Relaxed structures from a DFT study of an O dangling bond (backed by one Al) near the interface of amorphous Al2O3 on monolayer MoS2

They can include metastable forms and reference structures, such as a clean host or a free molecule. Learned potentials proposed many of the starting structures, and made any amorphous part.

A periodic cell (Al60H8Mo16O94S32), relaxed in r2SCAN+rVV10:
210
Lattice="12.6898 0 0 0 10.9897 0 0 0 19.6064" pbc="T T T"
S 4.372 0.998 1.499
S 7.55 0.999 1.493
S 10.725 1.004 1.511
S 9.142 3.744 1.491
S 2.804 3.77 1.501
S 5.964 3.75 1.482
S 12.307 3.762 1.511
S 1.201 6.519 1.512
S 4.373 6.506 1.487
S 7.549 6.495 1.482
S 10.722 6.504 1.496
S 5.955 9.245 1.494
S 12.306 9.239 1.537
S 2.785 9.25 1.518
S 9.137 9.251 1.489
S 1.219 0.998 1.561
Mo 4.386 2.838 3.05
Mo 7.548 2.836 3.045
Mo 5.958 5.58 3.042
Mo 9.137 5.578 3.044
Mo 7.55 8.334 3.037
Mo 2.805 0.087 3.084
Mo 5.964 0.088 3.054
Mo 9.133 0.087 3.059
Mo 12.297 0.09 3.08
Mo 10.724 2.836 3.065
Mo 1.221 2.857 3.064
Mo 2.796 5.599 3.055
Mo 12.309 5.597 3.063
Mo 1.204 8.334 3.084
Mo 4.381 8.327 3.062
Mo 10.707 8.329 3.064
S 1.198 1.026 4.612
S 4.391 1.012 4.622
S 7.546 1.008 4.612
S 10.709 1.01 4.63
S 2.813 3.774 4.604
S 5.965 3.753 4.606
S 9.129 3.75 4.611
S 12.322 3.761 4.61
S 1.205 6.501 4.632
S 4.385 6.497 4.617
S 7.546 6.499 4.586
S 10.704 6.495 4.611
S 2.801 9.239 4.636
S 5.972 9.244 4.611
S 9.119 9.244 4.614
S 12.289 9.244 4.634
H 1.749 10.84 6.566
H 8.183 7.017 6.761
H 8.886 2.399 7.122
H 3.013 2.534 7.301
O 2.036 2.832 7.345
O 11.129 3.772 7.321
O 2.095 0.101 7.431
O 10.352 9.373 7.633
O 11.454 6.825 7.707
O 8.334 7.075 7.72
O 12.149 0.863 7.805
O 4.503 2.246 7.767
O 9.264 1.9 7.854
O 0.556 9.112 7.863
O 6.434 4.766 8.013
O 3.637 4.987 8.104
Al 11.785 5.13 8.12
O 0.858 5.553 8.061
Al 1.143 1.505 8.199
Al 11.085 2.284 8.184
Al 10.024 7.789 8.196
Al 11.799 10.095 8.205
Al 0.571 7.36 8.305
O 2.527 7.774 8.305
Al 5.036 3.811 8.4
O 4.346 10.091 8.43
Al 1.974 4.254 8.466
Al 2.329 9.575 8.46
Al 6.923 6.281 8.616
O 5.411 7.337 8.589
Al 4.949 0.816 8.682
Al 3.751 6.614 8.762
O 6.616 1.287 9.112
O 0.265 2.971 9.162
Al 8.335 1.63 9.375
Al 5.325 8.931 9.378
O 2.139 1.31 9.65
O 10.669 2.16 9.945
O 11.344 5.075 9.854
O 9.889 7.481 9.906
O 0.037 7.535 10.009
O 11.811 10.126 9.991
O 9.152 0.264 10.144
O 5.029 3.597 10.194
O 2.387 3.958 10.157
O 6.689 9.556 10.249
O 1.965 9.858 10.23
O 7.389 6.414 10.321
O 4.644 0.755 10.494
O 3.478 6.369 10.52
Al 1.359 2.577 10.634
O 7.8 2.793 10.625
Al 11.526 3.533 10.694
Al 11.009 0.51 10.801
Al 11.311 6.653 10.759
Al 2.913 0.362 10.947
Al 5.984 2.134 10.858
O 4.449 8.77 10.901
Al 0.372 9.077 10.902
Al 3.759 4.655 11.107
Al 8.029 10.333 11.087
Al 8.712 7.39 11.329
O 12.653 1.13 11.371
Al 3.206 7.765 11.638
O 0.253 3.464 11.825
Al 6.607 5.84 11.788
Al 5.419 10.162 11.754
O 8.955 9.074 11.87
O 6.839 0.4 11.993
O 10.314 3.778 12.035
O 2.388 1.888 12.136
Al 8.602 3.355 12.06
O 10.014 6.47 12.104
O 1.55 8.158 12.144
O 12.343 5.931 12.248
O 5.087 5.183 12.286
O 11.838 8.65 12.311
O 3.695 10.568 12.425
O 10.424 0.082 12.487
O 5.644 2.501 12.624
O 2.64 4.605 12.639
O 7.474 4.545 12.687
O 7.507 7.029 12.746
Al 0.528 1.76 12.908
Al 0.769 4.656 13.087
Al 10.71 5.184 13.101
Al 0.243 7.398 13.133
Al 10.352 9.359 13.059
O 8.588 2.037 13.2
O 5.985 9.242 13.2
O 3.787 7.345 13.328
Al 6.854 1.473 13.623
Al 2.974 2.927 13.613
Al 10.087 1.285 13.7
Al 5.853 4.042 13.69
O 1.184 0.254 13.781
Al 2.922 0.054 13.873
Al 3.151 5.815 14.025
O 11.769 1.779 14.071
O 1.243 3.08 14.13
Al 7.869 5.965 14.115
O 1.325 6.102 14.146
Al 4.682 8.616 14.175
O 11.946 4.574 14.303
O 9.403 5.048 14.319
O 4.101 4.104 14.49
O 9.227 8.87 14.48
O 3.501 1.516 14.668
O 11.862 7.373 14.659
O 6.709 0.141 14.804
O 6.644 2.845 14.826
O 6.316 5.48 14.813
Al 7.253 9.363 14.759
O 3.436 9.723 14.943
O 11.465 9.973 14.873
Al 0.028 0.17 15.088
O 9.534 0.656 15.2
Al 12.355 3.052 15.377
O 5.794 8.457 15.511
Al 12.51 5.867 15.663
O 8.219 6.804 15.734
O 3.398 6.08 15.832
Al 9.884 7.359 15.765
Al 9.675 4.576 16.041
Al 12.303 8.594 15.986
Al 9.785 10.026 16.027
O 10.564 3.043 16.22
O 0.916 9.835 16.151
O 0.263 1.508 16.25
Al 4.186 4.547 16.257
Al 3.836 1.653 16.421
O 10.774 5.903 16.404
O 8.002 9.849 16.436
O 0.438 4.337 16.473
Al 2.637 9.747 16.514
Al 6.827 0.249 16.645
Al 6.789 2.984 16.592
Al 6.858 5.744 16.605
O 0.725 7.221 16.626
Al 9.61 1.619 16.67
O 3.115 3.23 16.837
O 8.103 4.363 16.789
O 10.665 8.582 16.765
O 5.494 1.545 16.889
O 7.923 1.667 17.139
O 5.674 4.317 17.061
Al 2.395 6.835 17.129
O 2.753 0.423 17.224
Al 5.333 8.305 17.202
O 3.397 8.362 17.331
O 10.315 0.217 17.471
Al 1.725 4.045 17.617
Al 1.095 1.009 17.697
O 6.09 6.881 17.699
O 5.695 10.025 17.687
H 11.115 0.075 18.02
O 2.365 5.508 18.229
H 5.156 10.489 18.337
O 0.025 0 18.578
O 1.23 2.596 18.568
H 0.193 10.295 19.218
H 0.636 2.713 19.325

A periodic cell (Al120H15Mo32O188S64, charge +1), relaxed in HSE06+D3(BJ):
419
Lattice="12.6898 10.9897 0 -12.6898 10.9897 0 0 0 19.6064" pbc="T T T"
S 2.837 8.52 1.326
S 4.461 11.327 1.3
S 2.88 14.135 1.335
S -3.482 3.079 1.411
S -5.086 5.827 1.394
S -1.918 5.806 1.411
S 1.237 5.803 1.421
S 4.426 5.804 1.384
S -0.364 8.531 1.353
S -9.851 8.598 1.443
S -6.692 8.582 1.417
S -3.524 8.567 1.389
S 6.023 8.561 1.352
S 9.199 8.589 1.389
S -8.27 11.324 1.441
S -5.118 11.323 1.405
S -1.974 11.321 1.363
S 1.195 11.279 1.353
S 7.631 11.327 1.37
S 10.786 11.332 1.437
S -6.685 14.07 1.407
S -3.528 14.079 1.387
S -0.39 14.125 1.364
S 6.039 14.093 1.353
S -5.092 16.812 1.383
S -1.926 16.844 1.392
S 4.432 16.848 1.387
S 1.243 16.86 1.407
S -0.32 19.59 1.429
S -0.331 3.083 1.471
S 2.861 3.092 1.451
S -11.397 11.342 1.503
Mo 2.862 10.384 2.809
Mo 1.253 13.192 2.812
Mo -3.508 4.911 2.949
Mo -1.928 7.65 2.925
Mo -5.097 7.657 2.933
Mo 1.243 7.663 2.905
Mo 4.426 7.655 2.892
Mo 7.601 7.664 2.905
Mo -3.521 10.406 2.928
Mo -0.384 10.377 2.867
Mo 6.015 10.41 2.875
Mo 9.185 10.41 2.943
Mo -5.095 13.158 2.939
Mo -1.929 13.153 2.905
Mo 4.432 13.158 2.854
Mo 7.595 13.155 2.913
Mo -6.675 15.908 2.937
Mo -3.503 15.911 2.928
Mo -0.341 15.921 2.929
Mo 2.845 15.918 2.912
Mo 6.007 15.904 2.921
Mo -1.921 18.659 2.942
Mo -1.921 2.161 2.981
Mo 1.275 2.191 3
Mo -0.338 4.923 2.981
Mo 2.849 4.931 2.957
Mo -8.264 7.659 2.96
Mo -9.829 10.409 3.006
Mo -6.678 10.408 2.965
Mo -8.248 13.163 2.973
Mo 1.252 18.66 2.97
Mo -0.336 21.404 2.985
S 1.257 11.328 4.306
S -0.338 8.581 4.444
S 2.841 8.604 4.408
S 6.003 8.59 4.427
S -1.919 11.321 4.444
S 4.409 11.322 4.381
S 7.57 11.321 4.449
S -0.306 14.052 4.415
S 2.84 14.051 4.386
S 5.986 14.055 4.435
S -3.534 3.077 4.485
S -0.329 3.092 4.521
S 2.875 3.116 4.506
S -5.105 5.825 4.471
S -1.938 5.843 4.493
S 1.259 5.867 4.491
S 4.439 5.861 4.473
S -9.844 8.56 4.523
S -6.67 8.567 4.494
S -3.507 8.574 4.466
S 9.169 8.572 4.47
S -11.439 11.334 4.512
S -8.238 11.336 4.526
S -5.082 11.328 4.486
S 10.75 11.318 4.514
S -6.659 14.089 4.493
S -3.493 14.072 4.461
S -5.086 16.836 4.462
S -1.922 16.821 4.472
S 1.255 16.803 4.479
S 4.423 16.8 4.475
S -0.346 19.559 4.506
H 1.73 10.817 6.596
H -10.94 10.941 6.619
H -4.448 6.966 6.759
H -4.429 18.024 6.784
H 8.694 13.073 6.989
H -3.705 13.456 7.153
O -1.478 3.734 7.287
H -9.655 13.529 7.349
H 3.061 13.512 7.344
O -1.431 14.745 7.323
O 2.076 2.859 7.397
O 2.11 11.065 7.444
O 2.092 13.806 7.386
O -10.617 11.147 7.503
O -1.177 6.739 7.735
O -4.319 7.037 7.712
O -2.279 9.307 7.673
O 10.418 9.376 7.692
O -1.178 17.805 7.713
O -4.295 18.08 7.737
O -0.544 0.889 7.813
O 9.179 12.803 7.769
O 4.555 13.219 7.824
O -8.131 13.278 7.795
O 0.582 9.088 7.911
O -0.49 11.835 7.859
O -3.352 12.939 7.881
O 0.598 20.106 7.888
O -6.182 15.79 8.023
O 6.448 15.757 8.023
Al -1.735 2.233 8.054
O 3.736 5.046 8.096
O 0.929 5.549 8.084
O 3.674 15.97 8.143
Al -0.833 16.118 8.135
O 0.924 16.547 8.104
Al -0.817 5.035 8.18
Al -2.599 7.711 8.197
Al 1.203 12.478 8.245
Al -1.526 13.278 8.213
Al -2.593 18.776 8.225
Al -0.832 21.104 8.248
Al 1.118 1.572 8.275
Al 0.591 7.333 8.344
O 2.569 7.782 8.338
Al -0.861 10.069 8.255
Al 0.625 18.353 8.332
Al 2.103 4.315 8.449
O -8.326 10.136 8.423
Al -7.573 14.838 8.421
Al 5.073 14.792 8.44
O 2.569 18.785 8.355
Al -10.347 9.609 8.487
Al 2.345 9.569 8.508
O 4.379 10.11 8.487
Al 2.021 15.228 8.512
Al -5.749 6.278 8.617
Al 6.981 6.309 8.646
O -7.256 7.347 8.589
O 5.47 7.369 8.64
Al -7.683 11.842 8.689
Al 3.812 6.655 8.805
Al 4.995 11.81 8.765
Al 3.781 17.6 8.792
O -6.015 12.327 9.124
O 0.331 3.002 9.245
O 6.664 12.281 9.197
O 0.352 13.952 9.21
Al -7.374 8.948 9.353
Al 5.35 8.953 9.438
Al 8.417 12.632 9.418
Al -4.294 12.659 9.388
O -10.561 12.343 9.714
O 2.198 12.261 9.696
O -2.153 2.151 9.793
O -1.263 4.944 9.904
O -2.738 7.36 9.892
O -1.272 16.045 9.87
O -2.732 18.446 9.928
O 0.056 7.498 10.05
O -0.843 10.113 10.041
O -1.931 13.152 9.972
O 0.077 18.526 10.024
O -0.795 21.172 10.04
O 2.537 4.045 10.134
O -3.487 11.284 10.141
O -6.021 9.619 10.193
O 9.157 11.211 10.179
O -7.563 14.646 10.216
O 5.094 14.578 10.231
O 2.467 14.926 10.193
O -5.28 6.407 10.319
O 6.709 9.554 10.317
O 1.986 9.827 10.283
O -10.704 9.902 10.253
O -5.233 17.412 10.347
O -8.007 11.797 10.481
O 3.544 17.342 10.55
Al 1.523 2.734 10.645
O 3.543 6.42 10.562
O 4.689 11.718 10.582
O -4.808 13.808 10.646
Al -1.034 3.293 10.684
Al 1.448 13.551 10.673
O 7.864 13.782 10.662
Al -1.068 14.515 10.724
Al -1.326 6.522 10.753
Al -1.606 11.518 10.82
Al 10.927 11.487 10.786
Al -1.315 17.621 10.777
O -8.225 8.791 10.885
Al 0.386 9.038 10.946
Al -9.727 11.384 10.94
Al 6.066 13.126 10.896
Al -6.634 13.155 10.86
Al 0.423 20.054 10.92
O 4.462 8.806 10.95
Al -4.659 10.351 11.004
Al 2.952 11.307 11.008
Al 3.867 4.722 11.14
Al 8.051 10.306 11.15
Al 3.84 15.631 11.135
Al -3.919 7.317 11.281
O -0.333 1.439 11.371
O 0.024 12.109 11.43
Al -3.899 18.361 11.353
Al 3.269 18.747 11.644
Al 3.214 7.807 11.682
O -3.731 9.043 11.708
Al -7.234 10.196 11.715
O 0.41 3.558 11.833
Al -6.01 5.836 11.812
Al 6.693 5.847 11.815
Al 5.446 10.18 11.803
O 9.013 9.05 11.891
O 0.341 14.438 11.864
O -2.261 3.671 12.048
O -5.802 11.421 11.954
O -2.636 6.391 12.096
O 6.89 11.375 12.054
O -10.27 12.916 12.123
Al -4.007 14.349 12.085
Al 8.696 14.331 12.078
O -2.285 14.739 12.069
O -2.599 17.429 12.117
O 1.615 19.136 12.135
O 1.544 8.155 12.201
O 2.439 12.848 12.187
O 5.171 5.218 12.323
O -0.307 5.953 12.308
O 5.167 16.174 12.316
O -0.271 16.893 12.261
O -0.786 19.618 12.316
O -0.847 8.671 12.377
O -8.938 10.614 12.397
O 3.702 10.535 12.512
O 10.446 11.037 12.5
O -2.218 11.072 12.494
O -6.979 13.513 12.62
O -5.114 4.549 12.686
O 2.716 4.648 12.666
O -5.086 7.026 12.736
O 5.73 13.5 12.652
O -5.138 15.534 12.703
O 2.731 15.557 12.667
O 7.594 7.021 12.774
Al 0.541 1.849 12.864
Al -2.419 9.339 12.877
Al 0.631 12.759 12.938
Al 0.844 4.697 13.12
Al -1.888 5.105 13.081
O -6.634 9.279 13.142
Al 10.422 9.339 13.077
Al 0.859 15.632 13.121
Al -1.889 16.157 13.118
Al 0.323 18.365 13.125
Al 0.22 7.426 13.205
O -4.035 13.023 13.22
O 8.655 13.015 13.214
O 6.005 9.249 13.251
O 3.871 18.342 13.318
O 3.809 7.37 13.361
Al 3.022 2.941 13.622
Al -5.78 12.479 13.599
Al 6.93 12.469 13.645
O -11.481 11.263 13.654
Al -2.545 12.277 13.703
Al 10.158 12.268 13.69
Al 3.069 13.907 13.652
Al -6.77 15.041 13.698
Al 5.96 15.038 13.708
Al -9.741 11.054 13.832
O 1.224 11.252 13.908
Al 2.952 11.03 13.967
Al 3.258 16.797 14.014
O -0.855 1.774 14.078
O 1.307 3.091 14.136
Al 3.207 5.832 14.052
Al -4.664 5.957 14.088
Al -7.912 8.64 14.13
O -0.845 12.766 14.11
Al -4.735 16.933 14.128
O 1.426 17.085 14.133
O 1.366 6.123 14.205
Al 4.693 8.632 14.225
O 1.327 14.056 14.175
O -0.657 4.562 14.321
O -3.169 4.977 14.322
O -0.654 15.557 14.33
O -3.202 16.012 14.324
O -3.406 9.084 14.368
O 4.168 4.098 14.494
O 9.311 8.836 14.497
O 4.212 15.092 14.502
O -9.155 12.501 14.646
O -0.725 18.353 14.65
Al -5.321 9.406 14.71
O 3.598 12.494 14.693
O -6.219 5.497 14.804
O -0.821 7.378 14.782
Al 7.276 9.378 14.773
O 6.77 11.143 14.829
O -5.875 11.151 14.774
O -5.984 13.835 14.817
O 6.742 13.843 14.84
O -6.291 16.461 14.828
O -1.149 20.951 14.835
O -9.178 9.733 14.879
Al 0.086 0.185 14.999
O 3.386 9.674 15.033
Al -0.041 11.354 15.091
O -1 9.966 15.172
O 9.616 11.632 15.192
O -2.945 11.661 15.25
Al -0.243 3.045 15.38
Al -0.257 14.075 15.447
O -6.786 8.493 15.453
O 5.832 8.476 15.541
Al -0.053 5.863 15.675
O -4.248 6.826 15.658
Al -0.095 16.871 15.674
O -4.375 17.755 15.745
O 3.485 6.068 15.845
Al -2.549 7.247 15.816
O 3.509 17.073 15.806
Al -2.73 18.357 15.76
Al -0.299 19.594 15.946
Al -2.893 4.53 16.042
Al -2.817 9.991 15.994
Al 9.857 10.012 16.005
Al -2.938 15.581 16.05
O 1.012 20.829 16.061
O 0.361 1.48 16.199
O -2.015 3.004 16.237
Al -0.277 8.682 16.248
Al 4.272 4.529 16.253
O -2.044 14.051 16.262
Al 4.296 15.554 16.264
Al -9.965 9.723 16.448
O 8.075 9.844 16.423
O -4.592 9.873 16.415
O 0.304 12.499 16.366
Al -8.776 12.619 16.389
Al 3.971 12.659 16.436
O -1.833 16.904 16.399
O 0.555 4.323 16.47
O -1.762 5.802 16.489
O 0.527 15.347 16.496
Al -5.692 5.752 16.569
O 0.86 7.272 16.645
Al -5.78 11.238 16.613
Al -5.828 13.968 16.577
Al 6.9 13.987 16.599
Al -5.743 16.717 16.611
O 0.823 18.224 16.615
Al 2.757 9.741 16.688
Al 6.928 11.254 16.659
Al -2.998 12.622 16.705
Al 9.71 12.582 16.663
O -1.927 19.573 16.745
O 3.217 3.204 16.835
O -4.468 4.375 16.788
O -2.003 8.548 16.849
O 3.246 14.229 16.828
O -4.507 15.332 16.792
O 0.99 9.962 16.858
O -7.118 12.518 16.854
O 5.621 12.559 16.915
Al -7.241 8.313 17.14
O -4.692 12.653 17.13
O 8.034 12.665 17.143
O -6.934 15.298 17.066
O 5.794 15.335 17.05
Al 2.492 17.808 17.094
Al 2.518 6.82 17.162
Al 5.458 8.303 17.245
O -9.846 11.375 17.184
O -9.189 8.353 17.271
O 2.959 11.433 17.257
O 3.542 8.324 17.411
O -2.26 11.232 17.539
O 10.382 11.173 17.466
Al 1.825 3.996 17.611
O -6.445 6.915 17.634
Al -11.514 11.932 17.63
Al 1.835 14.982 17.599
O 6.219 6.875 17.712
O -6.89 10.019 17.666
O 5.816 10.029 17.725
Al 1.227 11.774 17.71
H 11.201 11.022 17.977
O 2.46 5.464 18.22
O 2.482 16.466 18.176
H -7.46 10.477 18.286
H 5.284 10.491 18.378
H -2.427 10.952 18.438
O 1.3 2.52 18.52
O -12.594 10.918 18.502
O 1.321 13.499 18.487
H 0.281 21.156 19.058
H 0.657 2.623 19.239
H 0.647 13.64 19.166
O 1.035 11.084 19.442
